Relaxed surfaces of NZr2Pt2 (P-3m1)

Miller indices refer to the conventional cell with roughly a = 3.3 Å, c = 8.2 Å. A slab's termination, or an adsorbate's site, needn't be the most stable one. Unless it was free, the lattice is the bulk crystal's, which may come from another functional.

A (0001) slab (1 N, 2 Pt and 2 Zr atoms), relaxed in r2SCAN:
5
Lattice="3.3771 0 0 -1.6885 2.9246 0 0 0 21.3515" pbc="T T F"
Pt 0 1.95 7.573
Zr 1.689 0.975 9.359
N 0 0 10.676
Zr 0 1.95 11.992
Pt 1.689 0.975 13.778

A (0001) slab with F added as an adsorbate (1 F, 4 N, 8 Pt and 8 Zr atoms), relaxed in r2SCAN with the first 12 atoms held:
21
Lattice="6.7542 0 0 -3.3771 5.8493 0 0 0 21.3515" pbc="T T F"
Pt 0 1.95 6.323
Pt 3.377 1.95 6.323
Pt -1.689 4.874 6.323
Pt 1.689 4.874 6.323
Zr 1.689 0.975 8.109
Zr 5.066 0.975 8.109
Zr 0 3.9 8.109
Zr 3.377 3.9 8.109
N 0 0 9.426
N 3.377 0 9.426
N -1.689 2.925 9.426
N 1.689 2.925 9.426
Zr 0.025 1.935 10.807
Zr 3.352 1.935 10.807
Zr -1.689 4.903 10.807
Zr 1.689 4.874 10.764
Pt 5.066 0.966 12.538
Pt 0.008 3.904 12.538
Pt 3.369 3.904 12.538
Pt 1.689 0.975 12.581
F 1.689 0.975 14.554

A (0001) slab with F added as an adsorbate (1 F, 4 N, 8 Pt and 8 Zr atoms), relaxed in r2SCAN with the first 12 atoms held:
21
Lattice="6.7542 0 0 -3.3771 5.8493 0 0 0 21.3515" pbc="T T F"
Pt 0 1.95 6.323
Pt 3.377 1.95 6.323
Pt -1.689 4.874 6.323
Pt 1.689 4.874 6.323
Zr 1.689 0.975 8.109
Zr 5.066 0.975 8.109
Zr 0 3.9 8.109
Zr 3.377 3.9 8.109
N 0 0 9.426
N 3.377 0 9.426
N -1.689 2.925 9.426
N 1.689 2.925 9.426
Zr -1.698 4.869 10.639
Zr 3.391 1.951 10.692
Zr 1.696 4.886 10.692
Zr -0.014 1.942 10.858
Pt 4.907 0.883 12.509
Pt 3.429 3.929 12.474
Pt 2.02 0.671 12.693
Pt -0.097 4.338 12.693
F 0.68 2.342 13.003

A (0001) slab with F added as an adsorbate (1 F, 4 N, 8 Pt and 8 Zr atoms), relaxed in r2SCAN with the first 12 atoms held:
21
Lattice="6.7542 0 0 -3.3771 5.8493 0 0 0 21.3515" pbc="T T F"
Pt 0 1.95 6.323
Pt 3.377 1.95 6.323
Pt -1.689 4.874 6.323
Pt 1.689 4.874 6.323
Zr 1.689 0.975 8.109
Zr 5.066 0.975 8.109
Zr 0 3.9 8.109
Zr 3.377 3.9 8.109
N 0 0 9.426
N 3.377 0 9.426
N -1.689 2.925 9.426
N 1.689 2.925 9.426
Zr 3.377 1.969 10.719
Zr -1.705 4.865 10.717
Zr 1.705 4.864 10.719
Zr 0.001 1.95 11.068
Pt 3.378 3.9 12.506
Pt 1.869 0.87 12.561
Pt 4.887 0.872 12.561
Pt -0.001 4.108 12.561
F -0.012 5.843 14.211

A (0001) slab (4 N, 8 Pt and 8 Zr atoms), relaxed in r2SCAN with the first 12 atoms held:
20
Lattice="6.7542 0 0 -3.3771 5.8493 0 0 0 21.3515" pbc="T T F"
Pt 0 1.95 6.323
Pt 3.377 1.95 6.323
Pt -1.689 4.874 6.323
Pt 1.689 4.874 6.323
Zr 1.689 0.975 8.109
Zr 5.066 0.975 8.109
Zr 0 3.9 8.109
Zr 3.377 3.9 8.109
N 0 0 9.426
N 3.377 0 9.426
N -1.689 2.925 9.426
N 1.689 2.925 9.426
Zr -0.002 1.949 10.744
Zr 3.376 1.95 10.744
Zr -1.688 4.875 10.745
Zr 1.688 4.873 10.744
Pt 1.688 0.976 12.528
Pt 5.068 0.976 12.528
Pt 0.001 3.899 12.528
Pt 3.375 3.899 12.528
